Relaxed crystal structures

Pd6Si (C2/c), no spin, relaxed in r2SCAN:
{"group": "C2/c", "cell": {"a": 7.396, "b": 6.182, "c": 9.306, "beta": 101.53}, "sites": [["Pd", "8f", 0.1732, 0.0504, -0.0207], ["Pd", "8f", -0.0134, 0.3542, 0.1039], ["Pd", "8f", 0.1725, 0.7222, 0.2099], ["Si", "4e", 0, 0.0407, 0.25]]}
